Relaxed point defects in CdS (F-43m)

Each is one defect in a periodic cell, named by the atoms that it adds and removes. Nearby atoms may have rearranged, and its site needn't be the most stable one. Unless it was free, the lattice is the bulk crystal's, which may come from another functional.

One S vacancy (Cd32S31), relaxed in r2SCAN:
63
Lattice="0 11.7562 0 -11.7562 0 0 -11.7562 11.7562 11.7562" pbc="T T T"
Cd -11.744 5.842 0.013
Cd -5.916 5.838 0.029
Cd -2.985 8.769 0.014
Cd -5.912 11.766 0.013
Cd -2.917 2.965 0.067
Cd -8.789 8.837 0.067
Cd -9.089 2.665 0.437
S -13.082 4.293 1.531
S -7.396 4.358 1.482
S -10.277 7.342 1.48
S -4.433 7.321 1.514
S -13.246 10.264 1.497
S -7.461 10.428 1.531
S -4.412 13.233 1.48
Cd -9.089 12.19 2.668
Cd -11.32 14.421 2.668
Cd -14.614 5.828 2.924
Cd -5.926 8.897 2.924
Cd -8.792 5.881 2.965
Cd -11.691 8.837 2.968
Cd -14.673 11.82 2.968
Cd -5.873 14.718 2.965
S -10.226 10.428 4.296
S -13.082 13.284 4.296
S -13.194 7.358 4.404
S -7.337 7.381 4.42
S -16.152 10.316 4.404
S -7.396 13.235 4.361
S -10.275 16.114 4.361
S -16.129 16.173 4.42
Cd -8.834 8.897 5.832
Cd -11.744 11.766 5.845
Cd -5.916 11.782 5.841
Cd -14.614 14.677 5.832
Cd -11.728 17.594 5.841
Cd -14.691 8.819 5.866
Cd -8.792 14.718 5.884
Cd -17.627 17.64 5.887
S -13.211 10.3 7.34
S -10.277 13.233 7.345
S -16.189 13.267 7.325
S -10.243 19.077 7.325
S -19.11 10.316 7.361
S -19.093 16.173 7.384
S -13.194 16.156 7.361
S -16.152 19.114 7.361
Cd -20.545 11.82 8.84
Cd -14.741 11.767 8.772
Cd -11.691 14.721 8.84
Cd -14.691 17.619 8.822
Cd -11.743 20.525 8.772
Cd -17.648 20.575 8.822
Cd -17.682 14.677 8.9
Cd -20.59 17.585 8.9
S -13.246 13.25 10.267
S -16.152 16.156 10.319
S -19.11 19.114 10.319
S -13.211 19.093 10.303
S -22.016 22.02 10.267
S -16.173 22.056 10.303
S -19.217 13.284 10.431
S -21.982 16.049 10.431
Cd -11.991 23.275 11.522
